Relaxed crystal structures

SiB2O5 (C2), relaxed in r2SCAN:
{"group": "C2", "cell": {"a": 5.775, "b": 7.295, "c": 5.845, "beta": 112.83}, "sites": [["Si", "2a", 0, 0, 0], ["B", "4c", -0.0807, 0.2835, 0.2704], ["O", "4c", 0.0225, 0.1225, 0.2385], ["O", "4c", 0.2439, -0.1309, 0.0708], ["O", "2b", 0, 0.3618, 0.5]]}

SiB2O5 (P1), relaxed in r2SCAN:
{"group": "P1", "cell": {"a": 4.627, "b": 4.721, "c": 5.408, "alpha": 70.44, "beta": 102.78, "gamma": 92.85}, "sites": [["Si", "1a", 0, 0, 0], ["B", "1a", 0.551, 0.7846, 0.2883], ["B", "1a", 0.9192, 0.6037, 0.7226], ["O", "1a", 0.253, 0.8168, 0.2584], ["O", "1a", 0.683, -0.0484, 0.087], ["O", "1a", 0.7056, 0.5749, 0.5159], ["O", "1a", 0.0675, 0.3551, 0.9125], ["O", "1a", 0.9765, 0.8808, 0.7488]]}

Si2B2O7 (C2), relaxed in r2SCAN:
{"group": "C2", "cell": {"a": 7.936, "b": 4.793, "c": 6.771, "beta": 107.74}, "sites": [["Si", "4c", 0.302, 0.7655, 0.1406], ["B", "4c", 0.0707, 0.913, 0.3549], ["O", "4c", 0.3163, 0.0709, 0.0468], ["O", "4c", 0.2116, 0.7756, 0.3252], ["O", "4c", -0.0012, 0.1369, 0.2323], ["O", "2b", 0, 0.8108, 0.5]]}

Si2B2O7 (C2), relaxed in r2SCAN:
{"group": "C2", "cell": {"a": 8.252, "b": 4.54, "c": 13.023, "beta": 99.73}, "sites": [["Si", "4c", 0.2497, -0.0087, 0.0723], ["Si", "4c", 0.0533, -0.3223, 0.2141], ["B", "4c", -0.1359, 0.0372, 0.321], ["B", "4c", -0.2089, 0.349, 0.4654], ["O", "4c", 0.2182, 0.3248, 0.0324], ["O", "4c", 0.4057, -0.0408, 0.1655], ["O", "4c", 0.0922, -0.1227, 0.1182], ["O", "4c", 0, -0.1142, 0.3039], ["O", "4c", 0.2124, -0.5172, 0.2624], ["O", "4c", -0.1151, 0.2549, 0.3945], ["O", "4c", -0.2143, 0.6515, 0.4789]]}

Si2B2O7 (C2), relaxed in r2SCAN:
{"group": "C2", "cell": {"a": 12.66, "b": 4.801, "c": 5.133, "beta": 102.5}, "sites": [["Si", "4c", 0.2546, 0, 0.1805], ["B", "4c", 0.0985, 0.1435, 0.4861], ["O", "4c", 0.2802, 0.3087, 0.085], ["O", "4c", 0.1552, 0.0052, 0.3291], ["O", "4c", 0.3625, -0.1244, 0.3701], ["O", "2b", 0, 0.0418, 0.5]]}
